Relaxed structures: Pmn21 Te2SO7(010) on P42/mnm SnO2(101)

2 cells of Te2SO7(010) on 3 of SnO2(101), with [001] along [010]; the film is strained by +3.4% and −2.6% in the plane and +0.6% along its normal. The learned potential PET-MAD placed the film on the substrate, for up to three pairs of terminations. DFT then relaxed up to 6 Å on each side of the interface, with the rest of the substrate held and the rest of the film rigid, and the same atoms of each slab alone.

The interface (168 O, 12 S, 42 Sn and 24 Te atoms), relaxed in r2SCAN+rVV10:
246
Lattice="4.7519 0 0 0 17.195 0 0 0 56" pbc="T T F"
O 0.876 0.989 7.184
O 1.494 3.852 7.182
O 0.876 6.72 7.184
O 1.494 9.583 7.182
O 0.876 12.452 7.184
O 1.494 15.315 7.182
Sn 2.195 2.227 8.056
Sn 0.182 5.092 8.056
Sn 2.195 7.959 8.056
Sn 0.182 10.824 8.056
Sn 2.195 13.69 8.056
Sn 0.182 16.555 8.056
O 3.286 0.513 8.754
O 3.84 3.379 8.757
O 3.286 6.245 8.754
O 3.84 9.11 8.757
O 3.286 11.977 8.754
O 3.84 14.842 8.757
O 1.455 2.027 9.937
O 0.92 4.892 9.938
O 1.455 7.759 9.937
O 0.92 10.623 9.938
O 1.455 13.49 9.937
O 0.92 16.355 9.938
Sn 2.407 0.357 10.663
Sn 4.72 3.222 10.664
Sn 2.407 6.088 10.663
Sn 4.72 8.953 10.664
Sn 2.407 11.82 10.663
Sn 4.72 14.685 10.664
O 3.825 1.568 11.484
O 3.3 4.433 11.482
O 3.825 7.3 11.484
O 3.3 10.165 11.482
O 3.825 13.031 11.484
O 3.3 15.896 11.482
O 1.452 0.232 12.511
O 0.923 3.098 12.511
O 1.452 5.964 12.511
O 0.923 8.829 12.511
O 1.452 11.695 12.511
O 0.923 14.561 12.511
Sn 0 1.436 13.324
Sn 2.376 4.302 13.324
Sn 0 7.168 13.324
Sn 2.376 10.034 13.324
Sn 0 12.899 13.324
Sn 2.376 15.765 13.324
O 3.3 2.64 14.136
O 3.828 5.506 14.136
O 3.3 8.372 14.136
O 3.828 11.238 14.136
O 3.3 14.104 14.136
O 3.828 16.97 14.136
O 0.923 1.306 15.168
O 1.452 4.172 15.168
O 0.923 7.037 15.168
O 1.452 9.903 15.168
O 0.923 12.769 15.168
O 1.452 15.635 15.168
Sn 2.376 2.51 15.981
Sn 0 5.376 15.981
Sn 2.376 8.242 15.981
Sn 0 11.107 15.981
Sn 2.376 13.973 15.981
Sn 0 16.839 15.981
O 3.3 0.848 16.793
O 3.828 3.714 16.793
O 3.3 6.58 16.793
O 3.828 9.446 16.793
O 3.3 12.312 16.793
O 3.828 15.178 16.793
O 1.452 2.38 17.825
O 0.923 5.246 17.825
O 1.452 8.111 17.825
O 0.923 10.977 17.825
O 1.452 13.843 17.825
O 0.923 16.709 17.825
Sn 2.376 0.718 18.638
Sn 0 3.584 18.638
Sn 2.376 6.45 18.638
Sn 0 9.316 18.638
Sn 2.376 12.181 18.638
Sn 0 15.047 18.638
O 3.828 1.922 19.45
O 3.3 4.788 19.45
O 3.828 7.654 19.45
O 3.3 10.52 19.45
O 3.828 13.386 19.45
O 3.3 16.251 19.45
O 1.444 0.597 20.479
O 0.919 3.46 20.481
O 1.45 6.318 20.479
O 0.934 9.19 20.474
O 1.453 12.052 20.474
O 0.933 14.916 20.475
Sn 0.023 1.808 21.301
Sn 2.346 4.657 21.296
Sn 0.042 7.535 21.285
Sn 2.354 10.404 21.297
Sn 0.037 13.257 21.294
Sn 2.336 16.135 21.289
O 3.818 0.135 22.027
O 3.292 2.996 22.05
O 3.814 5.882 22.026
O 3.311 8.726 22.017
O 3.331 14.491 22.028
O 3.829 11.604 22.052
O 0.911 1.639 23.201
O 1.454 4.52 23.188
O 0.915 7.377 23.207
O 1.448 10.218 23.174
O 0.956 13.106 23.171
O 1.458 15.976 23.207
Sn 2.513 2.81 23.937
Sn 4.573 5.666 23.88
Sn 2.562 8.527 23.879
Sn 4.627 11.402 23.929
Sn 2.569 14.264 23.877
Sn 4.561 17.133 23.892
O 3.845 4.072 24.748
O 3.287 1.192 24.791
O 3.288 6.926 24.808
O 3.808 9.796 24.772
O 3.361 12.712 24.768
O 3.832 15.539 24.816
O 1.139 11.62 25.825
O 1.497 3.176 25.975
S 0.796 3.187 27.217
S 0.66 11.695 27.18
O 4.678 1.989 27.37
O 0.007 4.436 27.404
O 4.633 12.948 27.408
O 4.572 10.493 27.47
O 1.794 11.709 28.164
O 1.793 3.154 28.374
Te 3.385 1.46 29.088
Te 3.379 4.9 29.094
Te 3.328 10.003 29.141
Te 3.375 13.477 29.11
O 3.961 3.183 29.732
O 0.253 0.711 29.761
O 0.217 5.684 29.78
O 0.203 9.286 29.813
O 3.875 11.745 29.755
O 0.247 14.203 29.77
O 2.639 1.298 30.945
O 2.612 5.046 30.935
O 2.593 9.91 31.003
O 2.637 13.662 30.97
O 1.554 7.477 31.109
O 1.547 16.07 31.08
Te 0.993 0.64 31.612
Te 0.98 5.717 31.624
Te 0.992 14.313 31.636
Te 0.958 9.227 31.663
O 1.169 3.172 32.699
O 4.101 7.471 32.699
O 1.164 11.774 32.698
O 4.101 16.069 32.699
O 2.184 0.096 33.524
O 2.189 6.246 33.522
O 2.184 8.693 33.524
O 2.189 14.843 33.522
S 3.023 7.472 33.698
S 3.023 16.069 33.698
S 0.649 3.174 34.072
S 0.649 11.772 34.072
O 4.566 1.949 34.246
O 4.566 4.399 34.248
O 4.566 10.546 34.246
O 4.566 12.996 34.248
O 1.728 3.176 35.069
O 3.544 7.475 35.068
O 1.728 11.773 35.069
O 3.544 16.072 35.068
Te 3.385 1.395 36.114
Te 3.386 4.952 36.12
Te 3.385 9.993 36.114
Te 3.386 13.549 36.12
O 0.309 0.781 36.744
O 3.881 3.172 36.665
O 0.313 5.555 36.75
O 0.309 9.379 36.744
O 3.881 11.77 36.665
O 0.313 14.152 36.75
O 2.685 1.257 37.986
O 2.696 5.086 37.995
O 2.685 9.854 37.986
O 2.696 13.683 37.995
O 1.507 7.471 38.075
O 1.507 16.069 38.075
Te 1.006 0.651 38.617
Te 1.015 5.693 38.622
Te 1.006 9.249 38.617
Te 1.015 14.291 38.622
O 1.179 3.175 39.675
O 4.101 7.471 39.669
O 1.179 11.773 39.675
O 4.101 16.069 39.669
O 2.184 0.096 40.495
O 2.189 6.246 40.492
O 2.184 8.693 40.495
O 2.189 14.843 40.492
S 3.023 7.472 40.668
S 3.023 16.069 40.668
S 0.649 3.174 41.042
S 0.649 11.772 41.042
O 4.566 1.949 41.217
O 4.566 4.399 41.218
O 4.566 10.546 41.217
O 4.566 12.996 41.218
O 1.728 3.176 42.039
O 3.544 7.475 42.039
O 1.728 11.773 42.039
O 3.544 16.072 42.039
Te 3.357 1.415 43.112
Te 3.376 4.94 43.117
Te 3.357 10.013 43.112
Te 3.376 13.538 43.117
O 3.953 3.173 43.647
O 3.953 11.77 43.647
O 0.244 0.729 43.776
O 0.274 5.604 43.775
O 0.244 9.326 43.776
O 0.274 14.202 43.775
O 2.604 1.374 44.975
O 2.636 5.003 44.986
O 1.572 7.479 45.009
O 2.604 9.971 44.975
O 2.636 13.6 44.986
O 1.572 16.076 45.009
Te 0.988 0.604 45.646
Te 0.988 9.201 45.646
Te 1.008 5.751 45.651
Te 1.008 14.348 45.651
O 4.118 7.474 46.416
O 4.118 16.072 46.416
O 2.267 0.107 47.377
O 2.259 6.262 47.384
O 2.267 8.704 47.377
O 2.259 14.859 47.384
S 3.13 7.481 47.57
S 3.13 16.079 47.57
O 3.759 7.48 48.84
O 3.759 16.078 48.84

The strained slab of Pmn21 Te2SO7(010) alone (84 O, 12 S and 24 Te atoms), relaxed in r2SCAN+rVV10:
120
Lattice="4.7519 0 0 0 17.195 0 0 0 36" pbc="T T F"
O 1.49 3.204 6.588
O 1.491 11.804 6.587
S 0.818 3.205 7.836
S 0.819 11.802 7.835
O 4.7 1.987 8.016
O 4.701 4.423 8.017
O 4.699 10.586 8.016
O 4.702 13.019 8.016
O 1.79 3.202 9.016
O 1.792 11.8 9.014
Te 3.417 1.487 9.741
Te 3.413 4.92 9.742
Te 3.419 10.086 9.742
Te 3.414 13.518 9.742
O 0.279 0.727 10.407
O 3.983 3.204 10.386
O 0.271 5.686 10.41
O 0.28 9.325 10.408
O 3.986 11.803 10.386
O 0.274 14.28 10.408
O 2.67 1.328 11.594
O 2.667 5.076 11.594
O 2.672 9.927 11.595
O 2.665 13.672 11.592
O 1.601 7.505 11.722
O 1.6 16.1 11.724
Te 1.028 0.664 12.262
Te 1.028 5.746 12.262
Te 1.03 9.263 12.262
Te 1.026 14.341 12.263
O 1.212 3.207 13.328
O 4.149 7.502 13.329
O 1.212 11.803 13.329
O 4.149 16.1 13.329
O 2.231 0.127 14.154
O 2.237 6.277 14.152
O 2.231 8.725 14.154
O 2.237 14.874 14.152
S 3.071 7.503 14.327
S 3.071 16.101 14.327
S 0.696 3.205 14.702
S 0.696 11.803 14.702
O 4.614 1.98 14.876
O 4.614 4.43 14.878
O 4.614 10.577 14.876
O 4.614 13.028 14.878
O 1.775 3.207 15.698
O 3.592 7.506 15.698
O 1.775 11.804 15.698
O 3.592 16.103 15.698
Te 3.432 1.426 16.744
Te 3.432 10.024 16.744
Te 3.433 4.983 16.75
Te 3.433 13.58 16.75
O 3.928 3.203 17.295
O 3.928 11.801 17.295
O 0.357 0.813 17.374
O 0.36 5.586 17.38
O 0.357 9.41 17.374
O 0.36 14.183 17.38
O 2.732 1.288 18.615
O 2.743 5.117 18.625
O 2.732 9.885 18.615
O 2.743 13.714 18.625
O 1.554 7.503 18.705
O 1.554 16.1 18.705
Te 1.053 0.682 19.246
Te 1.053 9.28 19.246
Te 1.062 5.724 19.252
Te 1.062 14.322 19.252
O 1.227 3.207 20.304
O 4.149 7.502 20.299
O 1.227 11.804 20.304
O 4.149 16.1 20.299
O 2.231 0.127 21.124
O 2.237 6.277 21.122
O 2.231 8.725 21.124
O 2.237 14.874 21.122
S 3.071 7.503 21.298
S 3.071 16.101 21.298
S 0.696 3.205 21.672
S 0.696 11.803 21.672
O 4.614 1.98 21.846
O 4.614 4.43 21.848
O 4.614 10.577 21.846
O 4.614 13.028 21.848
O 1.775 3.207 22.669
O 3.592 7.506 22.668
O 1.775 11.804 22.669
O 3.592 16.103 22.668
Te 3.404 1.446 23.742
Te 3.423 4.971 23.747
Te 3.404 10.044 23.742
Te 3.423 13.569 23.747
O 4 3.204 24.277
O 4 11.801 24.277
O 0.292 0.76 24.406
O 0.322 5.636 24.404
O 0.292 9.357 24.406
O 0.322 14.233 24.404
O 2.652 1.405 25.605
O 2.684 5.034 25.616
O 1.619 7.51 25.639
O 2.652 10.002 25.605
O 2.684 13.631 25.616
O 1.619 16.108 25.639
Te 1.035 0.635 26.276
Te 1.055 5.782 26.281
Te 1.035 9.232 26.276
Te 1.055 14.38 26.281
O 4.165 7.505 27.046
O 4.165 16.103 27.046
O 2.315 0.138 28.007
O 2.306 6.293 28.013
O 2.315 8.736 28.007
O 2.306 14.89 28.013
S 3.177 7.513 28.199
S 3.177 16.11 28.199
O 3.807 7.511 29.47
O 3.807 16.109 29.47
